Relaxed surfaces of Cs2AgBiCl6 (Fm-3m)

Miller indices refer to the conventional cell with roughly a = 10.8 Å. A slab's termination, or an adsorbate's site, needn't be the most stable one. Unless it was free, the lattice is the bulk crystal's, which may come from another functional.

A (111) slab (4 Ag, 4 Bi, 24 Cl and 8 Cs atoms), relaxed in r2SCAN+rVV10 with the first 22 atoms held:
40
Lattice="7.5792 0 0 0 13.1276 0 0 0 28.7568" pbc="T T F"
Bi 3.79 2.188 11.284
Bi 0 8.752 11.284
Cs 0 0 12.831
Cl 1.884 3.288 12.84
Cl 5.695 3.288 12.84
Cl 0 6.551 12.84
Cs 3.79 6.564 12.831
Cl 1.906 9.852 12.84
Cl 5.674 9.852 12.84
Cl 3.79 13.115 12.84
Ag 0 4.376 14.378
Ag 3.79 10.94 14.378
Cl 0 2.201 15.917
Cs 3.79 2.188 15.926
Cl 1.884 5.464 15.917
Cl 5.695 5.464 15.917
Cs 0 8.752 15.926
Cl 3.79 8.764 15.917
Cl 1.906 12.027 15.917
Cl 5.674 12.027 15.917
Bi 0 0 17.473
Bi 3.79 6.564 17.473
Cl 0 10.386 8.973
Ag 0 12.74 9.267
Cl 1.887 1.178 9.593
Cl 5.692 1.178 9.593
Cl 3.79 4.388 9.889
Cs 0 4.494 9.946
Cs 3.79 10.594 9.909
Cl 1.928 7.539 9.957
Cl 5.652 7.539 9.957
Cs 0 4.722 18.848
Cl 1.862 7.777 18.799
Cl 5.717 7.777 18.799
Cs 3.79 10.821 18.81
Cl 0 10.928 18.868
Cl 1.903 1.01 19.164
Cl 5.677 1.01 19.164
Ag 3.79 2.576 19.49
Cl 3.79 4.929 19.784

A (111) slab (4 Ag, 4 Bi, 24 Cl and 8 Cs atoms), relaxed in r2SCAN+rVV10 with the first 29 atoms held:
40
Lattice="7.5792 0 0 0 13.1276 0 0 0 28.7568" pbc="T T F"
Cl 0 10.386 7.723
Ag 0 12.74 8.017
Cl 1.887 1.178 8.343
Cl 5.692 1.178 8.343
Cl 3.79 4.388 8.639
Cs 0 4.494 8.696
Cl 1.928 7.539 8.707
Cl 5.652 7.539 8.707
Cs 3.79 10.594 8.659
Bi 3.79 2.188 10.034
Bi 0 8.752 10.034
Cs 0 0 11.581
Cl 1.884 3.288 11.59
Cl 5.695 3.288 11.59
Cl 0 6.551 11.59
Cs 3.79 6.564 11.581
Cl 1.906 9.852 11.59
Cl 5.674 9.852 11.59
Cl 3.79 13.115 11.59
Ag 0 4.376 13.128
Ag 3.79 10.94 13.128
Cl 0 2.201 14.667
Cs 3.79 2.188 14.676
Cl 1.884 5.464 14.667
Cl 5.695 5.464 14.667
Cs 0 8.752 14.676
Cl 3.79 8.764 14.667
Cl 1.906 12.027 14.667
Cl 5.674 12.027 14.667
Bi 3.79 6.698 16.327
Bi 0 13.05 16.273
Cs 0 4.667 17.507
Cl 1.856 7.859 17.622
Cl 5.723 7.859 17.622
Cs 3.79 10.893 17.571
Cl 0 10.888 17.678
Cl 1.916 0.985 17.929
Cl 5.664 0.985 17.929
Ag 3.79 2.585 18.229
Cl 3.79 4.938 18.552

A (111) slab with CO added as an adsorbate (4 Ag, 4 Bi, 1 C, 24 Cl, 8 Cs and 1 O atoms), relaxed in r2SCAN+rVV10 with the first 29 atoms held:
42
Lattice="7.5792 0 0 0 13.1276 0 0 0 28.7568" pbc="T T F"
Cl 0 10.386 7.723
Ag 0 12.74 8.017
Cl 1.887 1.178 8.343
Cl 5.692 1.178 8.343
Cl 3.79 4.388 8.639
Cs 0 4.494 8.696
Cl 1.928 7.539 8.707
Cl 5.652 7.539 8.707
Cs 3.79 10.594 8.659
Bi 3.79 2.188 10.034
Bi 0 8.752 10.034
Cs 0 0 11.581
Cl 1.884 3.288 11.59
Cl 5.695 3.288 11.59
Cl 0 6.551 11.59
Cs 3.79 6.564 11.581
Cl 1.906 9.852 11.59
Cl 5.674 9.852 11.59
Cl 3.79 13.115 11.59
Ag 0 4.376 13.128
Ag 3.79 10.94 13.128
Cl 0 2.201 14.667
Cs 3.79 2.188 14.676
Cl 1.884 5.464 14.667
Cl 5.695 5.464 14.667
Cs 0 8.752 14.676
Cl 3.79 8.764 14.667
Cl 1.906 12.027 14.667
Cl 5.674 12.027 14.667
Bi 3.789 6.639 16.306
Bi 7.578 13.054 16.264
Cs 7.577 4.508 17.411
Cs 3.786 10.837 17.514
Cl 1.868 7.732 17.708
Cl 5.713 7.725 17.71
Cl 7.568 10.881 17.682
Cl 1.972 1.07 17.807
Cl 5.64 1.11 17.817
Cl 3.778 4.3 17.845
Ag 3.786 2.183 19.238
C 3.784 2.089 21.254
O 3.773 2.031 22.382

A (111) slab with CO added as an adsorbate (4 Ag, 4 Bi, 1 C, 24 Cl, 8 Cs and 1 O atoms), relaxed in r2SCAN+rVV10 with the first 29 atoms held:
42
Lattice="7.5792 0 0 0 13.1276 0 0 0 28.7568" pbc="T T F"
Cl 0 10.386 7.723
Ag 0 12.74 8.017
Cl 1.887 1.178 8.343
Cl 5.692 1.178 8.343
Cl 3.79 4.388 8.639
Cs 0 4.494 8.696
Cl 1.928 7.539 8.707
Cl 5.652 7.539 8.707
Cs 3.79 10.594 8.659
Bi 3.79 2.188 10.034
Bi 0 8.752 10.034
Cs 0 0 11.581
Cl 1.884 3.288 11.59
Cl 5.695 3.288 11.59
Cl 0 6.551 11.59
Cs 3.79 6.564 11.581
Cl 1.906 9.852 11.59
Cl 5.674 9.852 11.59
Cl 3.79 13.115 11.59
Ag 0 4.376 13.128
Ag 3.79 10.94 13.128
Cl 0 2.201 14.667
Cs 3.79 2.188 14.676
Cl 1.884 5.464 14.667
Cl 5.695 5.464 14.667
Cs 0 8.752 14.676
Cl 3.79 8.764 14.667
Cl 1.906 12.027 14.667
Cl 5.674 12.027 14.667
Bi 3.79 6.671 16.302
Bi 7.503 13.035 16.303
Cs 7.532 4.643 17.475
Cs 3.754 10.828 17.566
Cl 7.396 10.816 17.603
Cl 5.474 1.06 17.674
Cl 1.853 7.762 17.681
Cl 5.707 7.777 17.669
Cl 4.056 4.606 18.242
Ag 3.18 2.402 18.3
Cl 1.713 0.544 18.407
C 1.557 3.419 20.438
O 2.053 3.108 21.401

A (111) slab (4 Ag, 4 Bi, 24 Cl and 8 Cs atoms), relaxed in r2SCAN+rVV10 with the first 29 atoms held:
40
Lattice="7.5792 0 0 0 13.1276 0 0 0 28.7568" pbc="T T F"
Cl 0 10.386 7.723
Ag 0 12.74 8.017
Cl 1.887 1.178 8.343
Cl 5.692 1.178 8.343
Cl 3.79 4.388 8.639
Cs 0 4.494 8.696
Cl 1.928 7.539 8.707
Cl 5.652 7.539 8.707
Cs 3.79 10.594 8.659
Bi 3.79 2.188 10.034
Bi 0 8.752 10.034
Cs 0 0 11.581
Cl 1.884 3.288 11.59
Cl 5.695 3.288 11.59
Cl 0 6.551 11.59
Cs 3.79 6.564 11.581
Cl 1.906 9.852 11.59
Cl 5.674 9.852 11.59
Cl 3.79 13.115 11.59
Ag 0 4.376 13.128
Ag 3.79 10.94 13.128
Cl 0 2.201 14.667
Cs 3.79 2.188 14.676
Cl 1.884 5.464 14.667
Cl 5.695 5.464 14.667
Cs 0 8.752 14.676
Cl 3.79 8.764 14.667
Cl 1.906 12.027 14.667
Cl 5.674 12.027 14.667
Bi 3.786 6.671 16.304
Bi 7.511 13.036 16.3
Cs 7.506 4.642 17.482
Cs 3.758 10.839 17.57
Cl 7.398 10.822 17.609
Cl 5.492 1.083 17.676
Cl 1.848 7.77 17.671
Cl 5.706 7.78 17.669
Ag 3.198 2.403 18.244
Cl 3.983 4.63 18.267
Cl 1.699 0.588 18.39
